Relaxed structures from a DFT study of an adlayer of atomic Rh on Si-terminated MnP-type RhSi(011) (axes b < a < c)

They can include metastable forms and reference structures, such as a clean host or a free molecule. Learned potentials proposed many of the starting structures, and made any amorphous part.

A slab (Rh64Si48), relaxed in rev-vdW-DF2 with the first 48 atoms held:
112
Lattice="13.2151 0 0 -5.5688 11.9845 0 0 0 22.5" pbc="T T F"
Si 12.645 1.027 6
Si 5.431 1.414 6
Si 7.949 4.023 6
Si 0.735 4.41 6
Si 3.253 7.019 6
Si 9.255 7.406 6
Si -1.443 10.016 6
Si 4.559 10.403 6
Rh 10.353 0.718 6.726
Rh 1.421 2.201 6.726
Rh 5.657 3.714 6.726
Rh 9.94 5.197 6.726
Rh 0.961 6.71 6.726
Rh 5.244 8.194 6.726
Rh -3.735 9.707 6.726
Rh 0.548 11.19 6.726
Rh 3.475 0.243 6.992
Rh 7.711 1.756 6.992
Rh -1.221 3.239 6.992
Rh 3.015 4.752 6.992
Rh 7.298 6.235 6.992
Rh -1.681 7.748 6.992
Rh 2.602 9.231 6.992
Rh 6.838 10.744 6.992
Si 3.701 2.543 7.718
Si 9.702 2.93 7.718
Si -0.995 5.539 7.718
Si 5.006 5.926 7.718
Si 7.524 8.535 7.718
Si 0.31 8.922 7.718
Si 2.828 11.531 7.718
Si -4.386 11.918 7.718
Si 0.161 2.173 8.795
Si 6.162 2.559 8.795
Si 8.68 5.169 8.795
Si 1.466 5.556 8.795
Si 3.984 8.165 8.795
Si -3.23 8.552 8.795
Si -0.712 11.161 8.795
Si 5.289 11.548 8.795
Rh 6.848 0.35 9.521
Rh 11.084 1.863 9.521
Rh 2.152 3.346 9.521
Rh 6.388 4.859 9.521
Rh -2.544 6.343 9.521
Rh 1.692 7.856 9.521
Rh 5.975 9.339 9.521
Rh -3.004 10.852 9.521
Rh 4.216 1.402 9.745
Rh -0.468 4.401 9.748
Rh 3.734 5.913 9.717
Rh 8.039 7.391 9.743
Rh 8.452 2.925 9.771
Rh -0.937 8.945 9.778
Rh 3.349 10.385 9.764
Rh 7.567 11.919 9.769
Si 9.132 0.691 10.546
Si 1.931 1.105 10.486
Si 4.417 3.73 10.473
Si 10.479 4.079 10.488
Si -0.249 6.719 10.478
Si 5.712 7.09 10.517
Si 8.229 9.702 10.501
Si 1.098 10.074 10.538
Si 5.569 0.411 11.569
Si 11.586 0.685 11.622
Si 0.92 3.383 11.586
Si 6.895 3.685 11.592
Si 9.413 6.309 11.57
Si 2.273 6.761 11.611
Si -2.509 9.696 11.635
Si 4.713 9.376 11.683
Rh 7.109 6.011 12.108
Rh -1.796 7.446 12.134
Rh 3.251 0.084 12.177
Rh 7.592 1.474 12.174
Rh -1.406 3.063 12.187
Rh 2.954 4.555 12.178
Rh 2.39 9.109 12.326
Rh 6.771 10.412 12.324
Rh 0.616 1.052 12.435
Rh 9.149 4.014 12.412
Rh -0.304 10.11 12.416
Rh 4.89 2.617 12.483
Rh 0.211 5.546 12.471
Rh 8.766 8.515 12.5
Rh 4.53 7.101 12.609
Rh 4.052 11.506 12.566
Si 6.493 8.264 13.35
Si 9.997 1.983 13.645
Si 0.518 8.131 13.649
Si -4.232 10.88 13.594
Si 5.29 5.057 13.675
Si -1.784 4.841 13.815
Si 1.884 11.013 13.762
Rh 5.655 0.537 13.947
Si 2.907 1.825 13.863
Rh 1.107 3.436 13.922
Rh 9.608 6.342 13.925
Rh 11.744 0.48 14.002
Rh 7.017 3.519 14.01
Rh 2.174 6.524 13.96
Rh -2.401 9.165 14.095
Rh 8.189 1.081 14.744
Rh 3.606 3.908 14.692
Rh 6.96 6.442 14.657
Rh -1.072 6.907 14.708
Rh -2.2 11.597 14.826
Rh 1.019 0.861 14.995
Rh -1.199 2.873 14.955
Rh 9.488 3.831 15.01
Rh 0.069 9.979 15.033

A slab (Rh68Si48), relaxed in rev-vdW-DF2 with the first 48 atoms held:
116
Lattice="13.2151 0 0 -5.5688 11.9845 0 0 0 22.5" pbc="T T F"
Si 12.645 1.027 6
Si 5.431 1.414 6
Si 7.949 4.023 6
Si 0.735 4.41 6
Si 3.253 7.019 6
Si 9.255 7.406 6
Si -1.443 10.016 6
Si 4.559 10.403 6
Rh 10.353 0.718 6.726
Rh 1.421 2.201 6.726
Rh 5.657 3.714 6.726
Rh 9.94 5.197 6.726
Rh 0.961 6.71 6.726
Rh 5.244 8.194 6.726
Rh -3.735 9.707 6.726
Rh 0.548 11.19 6.726
Rh 3.475 0.243 6.992
Rh 7.711 1.756 6.992
Rh -1.221 3.239 6.992
Rh 3.015 4.752 6.992
Rh 7.298 6.235 6.992
Rh -1.681 7.748 6.992
Rh 2.602 9.231 6.992
Rh 6.838 10.744 6.992
Si 3.701 2.543 7.718
Si 9.702 2.93 7.718
Si -0.995 5.539 7.718
Si 5.006 5.926 7.718
Si 7.524 8.535 7.718
Si 0.31 8.922 7.718
Si 2.828 11.531 7.718
Si -4.386 11.918 7.718
Si 0.161 2.173 8.795
Si 6.162 2.559 8.795
Si 8.68 5.169 8.795
Si 1.466 5.556 8.795
Si 3.984 8.165 8.795
Si -3.23 8.552 8.795
Si -0.712 11.161 8.795
Si 5.289 11.548 8.795
Rh 6.848 0.35 9.521
Rh 11.084 1.863 9.521
Rh 2.152 3.346 9.521
Rh 6.388 4.859 9.521
Rh -2.544 6.343 9.521
Rh 1.692 7.856 9.521
Rh 5.975 9.339 9.521
Rh -3.004 10.852 9.521
Rh 4.218 1.399 9.754
Rh 8.45 2.943 9.768
Rh -0.478 4.395 9.754
Rh 3.754 5.939 9.768
Rh 8.041 7.391 9.754
Rh -0.942 8.935 9.768
Rh 3.345 10.387 9.754
Rh 7.578 11.931 9.768
Si 9.133 0.714 10.48
Si 1.933 1.105 10.511
Si 4.437 3.709 10.48
Si 10.452 4.101 10.511
Si -0.26 6.706 10.48
Si 5.756 7.097 10.511
Si 8.26 9.702 10.48
Si 1.06 10.093 10.511
Si 5.582 0.35 11.594
Si 11.583 0.708 11.643
Si 0.886 3.346 11.594
Si 6.886 3.704 11.643
Si 9.405 6.342 11.594
Si 2.191 6.7 11.642
Si 4.709 9.338 11.594
Si -2.505 9.696 11.643
Rh 7.59 1.468 12.132
Rh 2.894 4.464 12.131
Rh -1.802 7.46 12.132
Rh 6.718 10.457 12.131
Rh 3.261 0.094 12.194
Rh -1.435 3.09 12.194
Rh 7.084 6.086 12.194
Rh 2.388 9.082 12.194
Rh 0.571 1.056 12.444
Rh 9.09 4.052 12.444
Rh 4.394 7.048 12.444
Rh -0.302 10.044 12.444
Rh 4.898 2.564 12.525
Rh 0.201 5.561 12.525
Rh 8.721 8.557 12.524
Rh 4.025 11.553 12.525
Si 10.016 1.944 13.556
Si 5.32 4.941 13.558
Si 0.623 7.936 13.556
Si -4.072 10.933 13.556
Si 2.895 1.798 13.93
Si -1.801 4.795 13.93
Si 6.718 7.79 13.93
Si 2.023 10.787 13.931
Rh 5.808 0.4 13.953
Rh 1.111 3.397 13.953
Rh 9.629 6.394 13.953
Rh 4.935 9.389 13.953
Rh 11.702 0.131 14.143
Rh 7.005 3.128 14.143
Rh 2.309 6.123 14.143
Rh -2.387 9.119 14.144
Rh 8.357 0.898 14.726
Rh 3.661 3.893 14.726
Rh -1.036 6.89 14.726
Rh 7.485 9.886 14.726
Rh 11.976 2.599 14.854
Rh 7.282 5.596 14.855
Rh 2.585 8.59 14.854
Rh -2.111 11.587 14.853
Rh 0.965 0.789 15.034
Rh 9.484 3.784 15.033
Rh 4.785 6.783 15.034
Rh 0.091 9.777 15.034

A slab (Rh68Si48), relaxed in rev-vdW-DF2 with the first 48 atoms held:
116
Lattice="13.2151 0 0 -5.5688 11.9845 0 0 0 22.5" pbc="T T F"
Si 12.645 1.027 6
Si 5.431 1.414 6
Si 7.949 4.023 6
Si 0.735 4.41 6
Si 3.253 7.019 6
Si 9.255 7.406 6
Si -1.443 10.016 6
Si 4.559 10.403 6
Rh 10.353 0.718 6.726
Rh 1.421 2.201 6.726
Rh 5.657 3.714 6.726
Rh 9.94 5.197 6.726
Rh 0.961 6.71 6.726
Rh 5.244 8.194 6.726
Rh -3.735 9.707 6.726
Rh 0.548 11.19 6.726
Rh 3.475 0.243 6.992
Rh 7.711 1.756 6.992
Rh -1.221 3.239 6.992
Rh 3.015 4.752 6.992
Rh 7.298 6.235 6.992
Rh -1.681 7.748 6.992
Rh 2.602 9.231 6.992
Rh 6.838 10.744 6.992
Si 3.701 2.543 7.718
Si 9.702 2.93 7.718
Si -0.995 5.539 7.718
Si 5.006 5.926 7.718
Si 7.524 8.535 7.718
Si 0.31 8.922 7.718
Si 2.828 11.531 7.718
Si -4.386 11.918 7.718
Si 0.161 2.173 8.795
Si 6.162 2.559 8.795
Si 8.68 5.169 8.795
Si 1.466 5.556 8.795
Si 3.984 8.165 8.795
Si -3.23 8.552 8.795
Si -0.712 11.161 8.795
Si 5.289 11.548 8.795
Rh 6.848 0.35 9.521
Rh 11.084 1.863 9.521
Rh 2.152 3.346 9.521
Rh 6.388 4.859 9.521
Rh -2.544 6.343 9.521
Rh 1.692 7.856 9.521
Rh 5.975 9.339 9.521
Rh -3.004 10.852 9.521
Rh 8.035 7.389 9.747
Rh 4.221 1.399 9.762
Rh 8.45 2.936 9.761
Rh -0.475 4.404 9.758
Rh 3.756 5.938 9.752
Rh -0.945 8.924 9.776
Rh 3.347 10.385 9.76
Rh 7.577 11.934 9.763
Si 9.138 0.71 10.486
Si 1.94 1.103 10.505
Si 4.434 3.707 10.494
Si 10.443 4.103 10.506
Si -0.264 6.707 10.518
Si 5.751 7.095 10.505
Si 8.252 9.707 10.48
Si 1.072 10.081 10.511
Si 5.586 0.308 11.603
Si 11.577 0.723 11.648
Si 0.889 3.366 11.582
Si 6.895 3.694 11.637
Si 9.376 6.332 11.583
Si 2.181 6.716 11.642
Si 4.711 9.356 11.589
Si -2.502 9.661 11.607
Rh 7.583 1.455 12.12
Rh 3.254 0.053 12.184
Rh 11.77 3.093 12.173
Rh 2.933 4.514 12.15
Rh 7.061 6.052 12.177
Rh -1.84 7.426 12.162
Rh 2.387 9.075 12.229
Rh 6.741 10.492 12.153
Rh 0.578 1.088 12.429
Rh 9.083 4.038 12.445
Rh 4.388 7.058 12.437
Rh -0.279 10.034 12.43
Rh 0.224 5.545 12.545
Rh 8.688 8.525 12.491
Rh 4.045 11.559 12.536
Rh 4.921 2.551 12.551
Si 10.094 1.935 13.608
Si 5.094 4.872 13.559
Si -4.184 11.02 13.557
Si 0.752 7.851 13.694
Si 3.013 1.832 13.848
Rh 1.271 3.326 13.914
Si -1.869 4.852 13.888
Si 6.711 7.764 13.875
Rh 4.944 9.376 13.932
Rh 5.827 0.403 13.971
Rh 9.546 6.354 13.958
Rh -2.466 9.367 14.015
Si 2.023 10.758 13.98
Rh 11.741 0.157 14.179
Rh 7.007 3.063 14.157
Rh 2.328 6.055 14.209
Rh 8.373 0.9 14.705
Rh 7.49 9.82 14.735
Rh -1.138 2.681 14.837
Rh 7.182 5.49 14.784
Rh -1.207 7.244 14.75
Rh 2.643 8.603 14.912
Rh -2.125 11.747 14.897
Rh 0.99 0.85 15.043
Rh 9.479 3.759 15.037
Rh 4.814 6.767 15.012
Rh 0.041 9.783 15.012
Rh -0.013 5.122 15.284

A slab (Rh68Si48), relaxed in rev-vdW-DF2 with the first 48 atoms held:
116
Lattice="13.2151 0 0 -5.5688 11.9845 0 0 0 22.5" pbc="T T F"
Si 12.645 1.027 6
Si 5.431 1.414 6
Si 7.949 4.023 6
Si 0.735 4.41 6
Si 3.253 7.019 6
Si 9.255 7.406 6
Si -1.443 10.016 6
Si 4.559 10.403 6
Rh 10.353 0.718 6.726
Rh 1.421 2.201 6.726
Rh 5.657 3.714 6.726
Rh 9.94 5.197 6.726
Rh 0.961 6.71 6.726
Rh 5.244 8.194 6.726
Rh -3.735 9.707 6.726
Rh 0.548 11.19 6.726
Rh 3.475 0.243 6.992
Rh 7.711 1.756 6.992
Rh -1.221 3.239 6.992
Rh 3.015 4.752 6.992
Rh 7.298 6.235 6.992
Rh -1.681 7.748 6.992
Rh 2.602 9.231 6.992
Rh 6.838 10.744 6.992
Si 3.701 2.543 7.718
Si 9.702 2.93 7.718
Si -0.995 5.539 7.718
Si 5.006 5.926 7.718
Si 7.524 8.535 7.718
Si 0.31 8.922 7.718
Si 2.828 11.531 7.718
Si -4.386 11.918 7.718
Si 0.161 2.173 8.795
Si 6.162 2.559 8.795
Si 8.68 5.169 8.795
Si 1.466 5.556 8.795
Si 3.984 8.165 8.795
Si -3.23 8.552 8.795
Si -0.712 11.161 8.795
Si 5.289 11.548 8.795
Rh 6.848 0.35 9.521
Rh 11.084 1.863 9.521
Rh 2.152 3.346 9.521
Rh 6.388 4.859 9.521
Rh -2.544 6.343 9.521
Rh 1.692 7.856 9.521
Rh 5.975 9.339 9.521
Rh -3.004 10.852 9.521
Rh 4.217 1.401 9.754
Rh 8.449 2.933 9.763
Rh -0.47 4.405 9.755
Rh 3.763 5.946 9.777
Rh 8.036 7.383 9.767
Rh -0.944 8.925 9.773
Rh 3.343 10.394 9.76
Rh 7.572 11.929 9.754
Si 9.114 0.717 10.51
Si 1.937 1.1 10.503
Si 4.436 3.713 10.512
Si 10.466 4.092 10.488
Si -0.253 6.696 10.518
Si 8.249 9.71 10.465
Si 1.058 10.091 10.507
Si 5.785 7.07 10.556
Si 5.57 0.358 11.583
Si 11.578 0.723 11.635
Si 0.914 3.372 11.569
Si 6.915 3.709 11.6
Si 9.388 6.312 11.582
Si 2.19 6.719 11.634
Si 4.7 9.38 11.586
Si -2.529 9.672 11.638
Rh -1.823 7.45 12.14
Rh 6.716 10.486 12.141
Rh 3.245 0.058 12.19
Rh 7.566 1.49 12.174
Rh -1.406 3.089 12.175
Rh 2.939 4.519 12.18
Rh 2.389 9.106 12.211
Rh 7.094 6.068 12.35
Rh 0.571 1.045 12.417
Rh 9.153 4.033 12.432
Rh 4.383 7.08 12.448
Rh -0.317 10.034 12.422
Rh 4.927 2.547 12.524
Rh 8.667 8.524 12.473
Rh 0.248 5.577 12.591
Rh 4.019 11.611 12.58
Si 0.61 7.916 13.509
Si -4.176 10.932 13.496
Si 10.101 1.861 13.592
Si 5.221 5.056 13.622
Rh 5.761 0.32 13.933
Rh 1.25 3.211 13.886
Si -1.813 4.812 13.907
Rh 9.623 6.347 13.916
Si 6.586 7.816 13.864
Si 3.089 1.726 13.984
Rh 7.008 3.548 13.986
Rh 4.87 9.454 13.956
Si 2.056 10.821 14.037
Rh -2.513 9.142 14.112
Rh 11.752 0.076 14.2
Rh 2.292 6.005 14.333
Rh 8.23 1.094 14.711
Rh 7.487 9.783 14.737
Rh -1.089 2.545 14.809
Rh 3.713 3.853 14.799
Rh -1.115 7.097 14.785
Rh 2.535 8.515 14.815
Rh -2.148 11.532 14.867
Rh 1.019 0.735 15.024
Rh 9.593 3.672 14.983
Rh 0.058 9.732 14.995
Rh 4.743 6.887 15.084
Rh 0.01 4.931 15.364

A slab (Rh68Si48), relaxed in rev-vdW-DF2 with the first 48 atoms held:
116
Lattice="13.2151 0 0 -5.5688 11.9845 0 0 0 22.5" pbc="T T F"
Si 12.645 1.027 6
Si 5.431 1.414 6
Si 7.949 4.023 6
Si 0.735 4.41 6
Si 3.253 7.019 6
Si 9.255 7.406 6
Si -1.443 10.016 6
Si 4.559 10.403 6
Rh 10.353 0.718 6.726
Rh 1.421 2.201 6.726
Rh 5.657 3.714 6.726
Rh 9.94 5.197 6.726
Rh 0.961 6.71 6.726
Rh 5.244 8.194 6.726
Rh -3.735 9.707 6.726
Rh 0.548 11.19 6.726
Rh 3.475 0.243 6.992
Rh 7.711 1.756 6.992
Rh -1.221 3.239 6.992
Rh 3.015 4.752 6.992
Rh 7.298 6.235 6.992
Rh -1.681 7.748 6.992
Rh 2.602 9.231 6.992
Rh 6.838 10.744 6.992
Si 3.701 2.543 7.718
Si 9.702 2.93 7.718
Si -0.995 5.539 7.718
Si 5.006 5.926 7.718
Si 7.524 8.535 7.718
Si 0.31 8.922 7.718
Si 2.828 11.531 7.718
Si -4.386 11.918 7.718
Si 0.161 2.173 8.795
Si 6.162 2.559 8.795
Si 8.68 5.169 8.795
Si 1.466 5.556 8.795
Si 3.984 8.165 8.795
Si -3.23 8.552 8.795
Si -0.712 11.161 8.795
Si 5.289 11.548 8.795
Rh 6.848 0.35 9.521
Rh 11.084 1.863 9.521
Rh 2.152 3.346 9.521
Rh 6.388 4.859 9.521
Rh -2.544 6.343 9.521
Rh 1.692 7.856 9.521
Rh 5.975 9.339 9.521
Rh -3.004 10.852 9.521
Rh 8.038 7.383 9.744
Rh 4.218 1.398 9.751
Rh 8.454 2.94 9.771
Rh -0.463 4.415 9.78
Rh 3.757 5.938 9.758
Rh -0.947 8.933 9.778
Rh 3.344 10.389 9.757
Rh 7.573 11.92 9.767
Si 9.138 0.709 10.502
Si 1.936 1.097 10.498
Si 4.439 3.708 10.47
Si 10.456 4.106 10.509
Si -0.289 6.728 10.524
Si 5.763 7.092 10.512
Si 8.256 9.684 10.515
Si 1.064 10.076 10.511
Si 5.586 0.343 11.571
Si 11.593 0.709 11.631
Si 0.914 3.327 11.601
Si 6.893 3.703 11.639
Si 9.415 6.409 11.583
Si 2.19 6.688 11.615
Si 4.697 9.348 11.584
Si -2.504 9.71 11.629
Rh 7.586 1.458 12.135
Rh 2.934 4.486 12.138
Rh 3.276 0.085 12.183
Rh -1.428 3.08 12.184
Rh 7.103 6.105 12.207
Rh -1.786 7.517 12.25
Rh 2.378 9.053 12.199
Rh 6.708 10.472 12.167
Rh 0.597 1.064 12.437
Rh 9.09 4.04 12.431
Rh 4.381 7.037 12.427
Rh -0.309 10.044 12.431
Rh 4.929 2.551 12.49
Rh 0.241 5.541 12.502
Rh 4.043 11.537 12.541
Rh 8.772 8.663 12.615
Si 5.283 4.922 13.475
Si -4.123 10.908 13.467
Si 10.023 1.993 13.623
Si 0.618 7.833 13.58
Si -1.906 4.874 13.793
Rh 5.775 0.34 13.924
Rh 9.558 6.362 13.928
Rh 4.936 9.278 13.932
Si 2.085 10.759 13.947
Rh 1.269 3.287 13.954
Si 6.809 7.813 14.013
Rh 11.726 0.325 14.094
Si 3.102 1.573 14.129
Rh 6.973 3.086 14.171
Rh 2.298 5.943 14.278
Rh 8.337 0.894 14.722
Rh 3.772 3.763 14.743
Rh -2.171 11.26 14.744
Rh 7.222 5.557 14.836
Rh -1.309 7.523 14.805
Rh 2.594 8.452 14.81
Rh 7.401 10.036 14.754
Rh -1.173 2.813 14.876
Rh 1.009 0.719 15.022
Rh 9.432 3.814 15.049
Rh 4.768 6.703 15.008
Rh 0.157 9.768 14.986
Rh -0.123 5.313 15.169

A slab (Rh72Si48), relaxed in rev-vdW-DF2 with the first 48 atoms held:
120
Lattice="13.2151 0 0 -5.5688 11.9845 0 0 0 22.5" pbc="T T F"
Si 12.645 1.027 6
Si 5.431 1.414 6
Si 7.949 4.023 6
Si 0.735 4.41 6
Si 3.253 7.019 6
Si 9.255 7.406 6
Si -1.443 10.016 6
Si 4.559 10.403 6
Rh 10.353 0.718 6.726
Rh 1.421 2.201 6.726
Rh 5.657 3.714 6.726
Rh 9.94 5.197 6.726
Rh 0.961 6.71 6.726
Rh 5.244 8.194 6.726
Rh -3.735 9.707 6.726
Rh 0.548 11.19 6.726
Rh 3.475 0.243 6.992
Rh 7.711 1.756 6.992
Rh -1.221 3.239 6.992
Rh 3.015 4.752 6.992
Rh 7.298 6.235 6.992
Rh -1.681 7.748 6.992
Rh 2.602 9.231 6.992
Rh 6.838 10.744 6.992
Si 3.701 2.543 7.718
Si 9.702 2.93 7.718
Si -0.995 5.539 7.718
Si 5.006 5.926 7.718
Si 7.524 8.535 7.718
Si 0.31 8.922 7.718
Si 2.828 11.531 7.718
Si -4.386 11.918 7.718
Si 0.161 2.173 8.795
Si 6.162 2.559 8.795
Si 8.68 5.169 8.795
Si 1.466 5.556 8.795
Si 3.984 8.165 8.795
Si -3.23 8.552 8.795
Si -0.712 11.161 8.795
Si 5.289 11.548 8.795
Rh 6.848 0.35 9.521
Rh 11.084 1.863 9.521
Rh 2.152 3.346 9.521
Rh 6.388 4.859 9.521
Rh -2.544 6.343 9.521
Rh 1.692 7.856 9.521
Rh 5.975 9.339 9.521
Rh -3.004 10.852 9.521
Rh 8.076 7.41 9.749
Rh 4.236 1.404 9.784
Rh 8.432 2.929 9.771
Rh -0.469 4.404 9.781
Rh 3.741 5.904 9.778
Rh -0.946 8.918 9.765
Rh 3.347 10.388 9.753
Rh 7.576 11.921 9.771
Si 5.801 7.065 10.418
Si 9.093 0.725 10.539
Si 1.958 1.072 10.545
Si 10.473 4.072 10.509
Si -0.298 6.729 10.528
Si 8.254 9.723 10.511
Si 1.088 10.073 10.52
Si 4.395 3.724 10.57
Si 5.606 0.302 11.615
Si 11.585 0.717 11.619
Si 0.893 3.357 11.558
Si 6.841 3.709 11.614
Si 9.432 6.319 11.578
Si 2.185 6.66 11.567
Si 4.678 9.336 11.589
Si -2.454 9.715 11.563
Rh 7.128 6.087 12.178
Rh 2.394 8.948 12.161
Rh 6.739 10.431 12.217
Rh 3.299 0.082 12.298
Rh 7.633 1.491 12.336
Rh 11.748 3.059 12.266
Rh 2.907 4.457 12.32
Rh 4.473 7.038 12.337
Rh -1.785 7.511 12.274
Rh 9.064 4.013 12.381
Rh 8.783 8.482 12.446
Rh 4.089 11.474 12.448
Rh 0.598 1.005 12.47
Rh 4.958 2.466 12.462
Rh 0.209 5.547 12.487
Rh -0.215 9.967 12.462
Si 6.453 8.221 13.239
Si 9.825 1.974 13.506
Si 2.806 2.158 13.683
Si 0.235 7.828 13.748
Rh 0.792 3.351 13.904
Rh 6.529 4.194 13.942
Rh -2.552 9.843 13.913
Si -4.603 11.005 13.935
Rh 5.593 0.15 14.004
Si -1.747 4.997 14.012
Rh 9.426 6.141 13.952
Rh 2.32 6.763 13.965
Rh 11.658 0.391 14.098
Si 2.353 11.757 14.238
Si 4.724 5.645 14.43
Rh 2.217 9.409 14.671
Rh 4.542 8.092 14.77
Rh 6.91 6.667 14.874
Rh 6.8 9.796 14.889
Rh 3.122 0.254 15.015
Rh 7.22 1.958 14.994
Rh 11.641 2.873 15.009
Rh 9.067 3.737 15.007
Rh 2.953 4.294 15.029
Rh -1.738 7.443 14.99
Rh 4.368 10.649 15.047
Rh 4.729 2.454 15.126
Rh 8.96 8.367 15.14
Rh -0.203 9.685 15.146
Rh 0.714 1.06 15.153
Rh 0.213 5.613 15.163
Rh 9.578 1.155 15.649

A slab (Rh72Si48), relaxed in rev-vdW-DF2 with the first 48 atoms held:
120
Lattice="13.2151 0 0 -5.5688 11.9845 0 0 0 22.5" pbc="T T F"
Si 12.645 1.027 6
Si 5.431 1.414 6
Si 7.949 4.023 6
Si 0.735 4.41 6
Si 3.253 7.019 6
Si 9.255 7.406 6
Si -1.443 10.016 6
Si 4.559 10.403 6
Rh 10.353 0.718 6.726
Rh 1.421 2.201 6.726
Rh 5.657 3.714 6.726
Rh 9.94 5.197 6.726
Rh 0.961 6.71 6.726
Rh 5.244 8.194 6.726
Rh -3.735 9.707 6.726
Rh 0.548 11.19 6.726
Rh 3.475 0.243 6.992
Rh 7.711 1.756 6.992
Rh -1.221 3.239 6.992
Rh 3.015 4.752 6.992
Rh 7.298 6.235 6.992
Rh -1.681 7.748 6.992
Rh 2.602 9.231 6.992
Rh 6.838 10.744 6.992
Si 3.701 2.543 7.718
Si 9.702 2.93 7.718
Si -0.995 5.539 7.718
Si 5.006 5.926 7.718
Si 7.524 8.535 7.718
Si 0.31 8.922 7.718
Si 2.828 11.531 7.718
Si -4.386 11.918 7.718
Si 0.161 2.173 8.795
Si 6.162 2.559 8.795
Si 8.68 5.169 8.795
Si 1.466 5.556 8.795
Si 3.984 8.165 8.795
Si -3.23 8.552 8.795
Si -0.712 11.161 8.795
Si 5.289 11.548 8.795
Rh 6.848 0.35 9.521
Rh 11.084 1.863 9.521
Rh 2.152 3.346 9.521
Rh 6.388 4.859 9.521
Rh -2.544 6.343 9.521
Rh 1.692 7.856 9.521
Rh 5.975 9.339 9.521
Rh -3.004 10.852 9.521
Rh -0.474 4.391 9.748
Rh 4.234 1.415 9.765
Rh 8.448 2.932 9.786
Rh 3.748 5.926 9.776
Rh 8.047 7.401 9.779
Rh -0.946 8.927 9.758
Rh 3.352 10.392 9.781
Rh 7.578 11.925 9.78
Si 9.093 0.739 10.544
Si 1.965 1.097 10.505
Si 4.407 3.736 10.546
Si 10.492 4.065 10.527
Si -0.28 6.713 10.508
Si 5.784 7.062 10.531
Si 8.23 9.728 10.517
Si 1.094 10.056 10.541
Si 5.588 0.36 11.543
Si 11.598 0.691 11.542
Si 0.908 3.377 11.593
Si 6.894 3.693 11.594
Si 9.409 6.336 11.557
Si 2.18 6.694 11.582
Si 4.715 9.321 11.555
Si -2.52 9.71 11.63
Rh 3.266 0.057 12.218
Rh -1.374 3.04 12.243
Rh -1.788 7.495 12.19
Rh 7.645 1.511 12.321
Rh 2.946 4.518 12.309
Rh 7.117 6.042 12.269
Rh 2.389 9.056 12.333
Rh 6.733 10.495 12.276
Rh 0.639 1.052 12.423
Rh 4.425 7.007 12.44
Rh -0.321 10.027 12.393
Rh 4.927 2.501 12.471
Rh 9.165 4.041 12.455
Rh 0.163 5.507 12.483
Rh 8.747 8.555 12.478
Rh 4.035 11.459 12.452
Si 5.094 5.021 13.742
Si 6.657 8.014 13.691
Si 0.341 8.136 13.68
Si -1.903 4.826 13.784
Si -4.245 10.797 13.769
Rh 5.666 0.241 13.878
Rh 11.531 0.788 13.873
Si 2.867 1.841 13.904
Si 9.557 1.989 13.885
Rh 9.52 6.361 13.907
Rh 2.069 6.639 13.94
Rh 4.724 9.278 13.941
Si 2.1 11.061 13.932
Rh 1.09 3.344 13.964
Rh 6.936 3.68 13.993
Rh -2.453 9.134 14.229
Rh -1.125 6.78 14.786
Rh -2.276 11.662 14.894
Rh 0.812 0.824 15.033
Rh 3.249 4.404 15.015
Rh 6.913 10.595 14.963
Rh 7.69 1.366 15.102
Rh 4.79 2.4 15.119
Rh -1.292 2.986 15.053
Rh 9.373 3.946 15.125
Rh 7.065 6.152 15.072
Rh 4.345 6.794 15.145
Rh 2.316 9.043 15.088
Rh -0.151 9.927 15.134
Rh 8.448 8.45 15.197
Rh 4.042 11.501 15.168
Rh 6.017 8.459 16.054
